Relaxed structures: P-3m1 TiTe2(0001) on Cmcm CaAg(001)

9 cells of TiTe2(0001) on 5 of CaAg(001), with [2-1-10] along [010]; the film is strained by +1.2% and −0.6% in the plane and −0.1% along its normal. The learned potential PET-MAD placed the film on the substrate, for up to three pairs of terminations. DFT then relaxed up to 6 Å on each side of the interface, with the rest of the substrate held and the rest of the film rigid, and the same atoms of each slab alone.

The interface (25 Ag, 25 Ca, 36 Te and 18 Ti atoms), relaxed in r2SCAN+rVV10:
104
Lattice="0 11.2761 0 -9.9486 5.638 0 0 0 35.84" pbc="T T F"
Ca -5.97 4.098 7.065
Ca -1.991 4.097 7.065
Ag -7.957 6.564 7.09
Ag -3.978 6.564 7.09
Ca -7.96 9.736 7.065
Ca -3.981 9.736 7.065
Ca -0.001 9.736 7.065
Ag -9.947 12.202 7.09
Ag -5.968 12.202 7.09
Ag -1.988 12.202 7.09
Ca 0.001 1.609 9.328
Ag -7.96 4.778 9.315
Ag -3.981 4.778 9.315
Ag -0.001 4.778 9.315
Ca -5.968 7.247 9.328
Ca -1.989 7.247 9.328
Ag -5.97 10.416 9.315
Ag -1.991 10.416 9.315
Ca -7.958 12.885 9.328
Ca -3.979 12.885 9.328
Ca -5.969 4.038 11.631
Ca -1.99 4.038 11.631
Ag -7.959 6.462 11.631
Ag -3.979 6.462 11.631
Ag 0 6.462 11.631
Ca -7.959 9.676 11.631
Ca -3.979 9.676 11.631
Ca 0 9.676 11.631
Ag -5.969 12.1 11.631
Ag -1.99 12.1 11.631
Ca -7.933 12.927 13.78
Ca -0.01 1.572 13.851
Ca -1.992 7.254 13.868
Ag -9.912 10.415 13.932
Ag -7.832 4.824 13.986
Ca -5.934 7.304 13.986
Ag -2.119 10.481 14.026
Ca -4.021 12.954 14.04
Ag -3.968 4.883 14.077
Ag -6.009 10.517 14.071
Ca -0.011 9.522 16.029
Ag -9.772 12.149 16.055
Ag -8.157 6.465 16.202
Ca -1.849 4.133 16.335
Ag -3.776 6.793 16.273
Ca -8.07 9.532 16.319
Ag -1.781 12.206 16.25
Ag -6.44 12.363 16.274
Ca -5.815 4.38 16.518
Ca -4.184 10.111 16.525
Te -0.085 2.781 18.707
Te -3.474 4.672 18.839
Te -0.056 6.544 18.823
Te -6.701 6.564 18.764
Te -3.306 8.347 18.835
Te -6.613 10.325 18.842
Te -3.377 12.21 18.792
Te -0.08 10.352 18.902
Te -6.766 13.986 18.852
Ti -1.202 0.953 20.55
Ti -1.172 4.646 20.507
Ti -7.795 4.699 20.546
Ti -7.828 8.41 20.497
Ti -4.413 10.282 20.539
Ti -4.537 2.745 20.557
Ti -4.52 6.569 20.573
Ti -1.151 8.405 20.582
Ti -7.846 12.168 20.581
Te -2.319 2.805 22.196
Te -5.618 4.657 22.208
Te -2.302 6.515 22.198
Te -8.931 6.561 22.193
Te -5.634 8.442 22.19
Te -8.949 10.265 22.19
Te -2.264 10.309 22.221
Te -5.607 12.136 22.207
Te -8.908 14.067 22.227
Te -0.096 2.765 25.432
Te -3.412 4.644 25.432
Te -6.728 6.524 25.432
Te -0.096 6.523 25.432
Te -3.412 8.403 25.432
Te -6.728 10.282 25.432
Te -0.096 10.282 25.432
Te -3.412 12.161 25.432
Te -6.728 14.041 25.432
Ti -1.211 0.872 27.132
Ti -4.527 2.751 27.132
Ti -7.843 4.631 27.132
Ti -1.211 4.631 27.132
Ti -4.527 6.51 27.132
Ti -7.843 8.389 27.132
Ti -1.211 8.389 27.132
Ti -4.527 10.269 27.132
Ti -7.843 12.148 27.132
Te -2.328 2.761 28.839
Te -5.644 4.641 28.839
Te -8.96 6.52 28.839
Te -2.328 6.52 28.839
Te -5.644 8.399 28.839
Te -8.96 10.279 28.839
Te -2.328 10.279 28.839
Te -5.644 12.158 28.839
Te -8.96 14.037 28.839

The strained slab of P-3m1 TiTe2(0001) alone (36 Te and 18 Ti atoms), relaxed in r2SCAN+rVV10:
54
Lattice="0 11.2761 0 -9.9486 5.638 0 0 0 23.04" pbc="T T F"
Te -0.068 2.8 6.503
Te -3.384 4.679 6.504
Te -6.701 6.558 6.504
Te -0.068 6.558 6.503
Te -3.384 8.437 6.504
Te -6.702 10.317 6.504
Te -0.068 10.317 6.503
Te -3.384 12.196 6.504
Te -6.702 14.075 6.504
Ti -1.179 0.914 8.21
Ti -4.496 2.792 8.21
Ti -7.813 4.672 8.211
Ti -1.179 4.672 8.209
Ti -4.496 6.551 8.21
Ti -7.812 8.431 8.21
Ti -1.179 8.431 8.209
Ti -4.496 10.31 8.21
Ti -7.812 12.19 8.211
Te -2.29 2.789 9.895
Te -5.608 4.668 9.896
Te -8.924 6.547 9.897
Te -2.29 6.547 9.896
Te -5.608 8.426 9.896
Te -8.924 10.306 9.897
Te -2.29 10.306 9.895
Te -5.608 12.185 9.896
Te -8.924 14.065 9.897
Te -0.095 2.793 13.095
Te -3.411 4.673 13.095
Te -6.727 6.552 13.095
Te -0.095 6.552 13.095
Te -3.411 8.431 13.095
Te -6.727 10.311 13.095
Te -0.095 10.311 13.095
Te -3.411 12.19 13.095
Te -6.727 14.069 13.095
Ti -1.21 0.9 14.795
Ti -4.526 2.78 14.795
Ti -7.843 4.659 14.795
Ti -1.21 4.659 14.795
Ti -4.526 6.538 14.795
Ti -7.843 8.418 14.795
Ti -1.21 8.418 14.795
Ti -4.526 10.297 14.795
Ti -7.843 12.177 14.795
Te -2.327 2.79 16.502
Te -5.643 4.669 16.502
Te -8.959 6.548 16.502
Te -2.327 6.548 16.502
Te -5.643 8.428 16.502
Te -8.959 10.307 16.502
Te -2.327 10.307 16.502
Te -5.643 12.186 16.502
Te -8.959 14.066 16.502
